Relaxed structures: In(101) on TaN(10−10) (tungsten carbide structure)

The metal film is strained to fit the substrate, and the learned potential PET-MAD placed it. DFT then relaxed the substrate's upper half and the film's two nearest planes, with the rest of the film rigid.

The strained film alone (36 In atoms), relaxed in r2SCAN+rVV10:
36
Lattice="-5.8596 0 0 2.9298 -14.4001 0 0 0 30.5413" pbc="T T F"
In -1.424 -13.578 16.613
In 1.505 -11.964 16.606
In -1.443 -10.363 16.61
In 1.504 -8.806 16.608
In -1.381 -7.157 16.604
In -4.376 -5.561 16.604
In -1.46 -3.955 16.61
In -4.357 -2.38 16.611
In -1.429 -0.751 16.609
In 1.186 -8.757 19.55
In -1.754 -13.575 19.57
In 1.178 -11.954 19.568
In -1.747 -10.365 19.57
In -1.741 -7.165 19.562
In -4.67 -5.575 19.55
In -1.745 -3.967 19.57
In -4.681 -2.377 19.57
In -1.754 -0.756 19.567
In 1.694 -13.54 22.275
In -1.235 -11.94 22.275
In 1.694 -10.34 22.275
In -1.235 -8.74 22.275
In -4.165 -7.14 22.275
In -1.236 -5.54 22.275
In -4.165 -3.94 22.275
In -1.236 -2.34 22.275
In -4.165 -0.74 22.275
In -0.069 -13.54 24.975
In -2.999 -11.94 24.975
In -0.069 -10.34 24.975
In -2.999 -8.74 24.975
In -0.069 -7.14 24.975
In -2.999 -5.54 24.975
In -0.069 -3.94 24.975
In -2.999 -2.34 24.975
In -0.069 -0.74 24.975

The substrate's slab alone (40 N and 40 Ta atoms), relaxed in r2SCAN+rVV10:
80
Lattice="-5.8596 0 0 2.9298 -14.4001 0 0 0 30.5413" pbc="T T F"
N -2.955 -11.538 5.5
N -0.025 -11.538 5.5
N -2.955 -8.658 5.5
N -0.025 -8.658 5.5
N -2.955 -5.778 5.5
N -0.025 -5.778 5.5
N -2.955 -2.898 5.5
N -0.025 -2.898 5.5
N -2.955 -0.018 5.5
N -0.025 -0.018 5.5
Ta -1.488 -12.977 5.958
Ta 1.441 -12.977 5.958
Ta -1.488 -10.097 5.958
Ta 1.441 -10.097 5.958
Ta -1.488 -7.217 5.958
Ta 1.441 -7.217 5.958
Ta -4.418 -4.337 5.958
Ta -1.488 -4.337 5.958
Ta -4.418 -1.457 5.958
Ta -1.488 -1.457 5.958
Ta -2.93 -11.521 8.303
Ta 0 -11.521 8.303
Ta -2.93 -8.641 8.303
Ta 0 -8.641 8.303
Ta -2.93 -5.761 8.303
Ta 0 -5.761 8.303
Ta -2.93 -2.881 8.303
Ta 0 -2.881 8.303
Ta -2.93 -0.001 8.303
Ta 0 -0.001 8.303
N -1.465 -12.96 9.175
N 1.465 -12.96 9.175
N -1.465 -10.08 9.175
N 1.465 -10.08 9.175
N -1.465 -7.2 9.175
N 1.465 -7.2 9.175
N -4.395 -4.32 9.175
N -1.465 -4.32 9.175
N -4.395 -1.44 9.175
N -1.465 -1.44 9.175
Ta -1.465 -11.52 10.866
Ta 1.465 -11.52 10.866
Ta -1.465 -8.64 10.866
Ta 1.465 -8.64 10.866
Ta -4.395 -5.76 10.866
Ta -1.465 -5.76 10.866
Ta -4.395 -2.88 10.866
Ta -1.465 -2.88 10.866
Ta -4.395 0 10.866
Ta -1.465 0 10.866
N -2.929 -12.96 11.704
N 0 -12.96 11.704
N -2.929 -10.08 11.704
N 0 -10.08 11.704
N -2.929 -7.2 11.704
N 0 -7.2 11.704
N -2.929 -4.32 11.704
N 0 -4.32 11.704
N -2.929 -1.44 11.704
N 0 -1.44 11.704
Ta -2.929 -11.521 13.458
Ta 0 -11.521 13.458
Ta -2.929 -8.641 13.458
Ta 0 -8.641 13.458
Ta -2.929 -5.761 13.458
Ta 0 -5.761 13.458
Ta -2.929 -2.881 13.458
Ta 0 -2.881 13.458
Ta -2.929 -0.001 13.458
Ta 0 -0.001 13.458
N -1.465 -12.961 14.061
N 1.465 -12.961 14.061
N -1.465 -10.081 14.061
N 1.465 -10.081 14.061
N -1.465 -7.201 14.061
N 1.465 -7.201 14.061
N -4.395 -4.321 14.061
N -1.465 -4.321 14.061
N -4.395 -1.44 14.061
N -1.465 -1.44 14.061

The strained film alone (36 In atoms), relaxed in r2SCAN+rVV10:
36
Lattice="-5.8596 0 0 2.9298 -14.4001 0 0 0 30.5413" pbc="T T F"
In -1.081 -13.524 16.461
In 1.849 -11.924 16.461
In -1.081 -10.324 16.461
In -4.011 -8.724 16.461
In -1.081 -7.124 16.461
In -4.011 -5.524 16.461
In -1.081 -3.924 16.461
In -4.011 -2.324 16.461
In -1.081 -0.724 16.461
In -2.919 -13.523 19.141
In 0.011 -11.923 19.141
In -2.919 -10.323 19.141
In 0.011 -8.723 19.141
In -2.919 -7.123 19.141
In 0.011 -5.523 19.141
In -2.919 -3.923 19.141
In 0.011 -2.323 19.141
In -2.919 -0.723 19.141
In 1.017 -13.525 21.753
In -1.912 -11.925 21.753
In 1.017 -10.325 21.753
In -1.912 -8.725 21.753
In 1.017 -7.125 21.753
In -1.912 -5.525 21.753
In -4.842 -3.925 21.753
In -1.912 -2.325 21.753
In -4.842 -0.725 21.753
In -0.746 -13.525 24.452
In 2.184 -11.925 24.452
In -0.746 -10.325 24.452
In -3.676 -8.725 24.452
In -0.746 -7.125 24.452
In -3.676 -5.525 24.452
In -0.746 -3.925 24.452
In -3.676 -2.325 24.452
In -0.746 -0.725 24.452
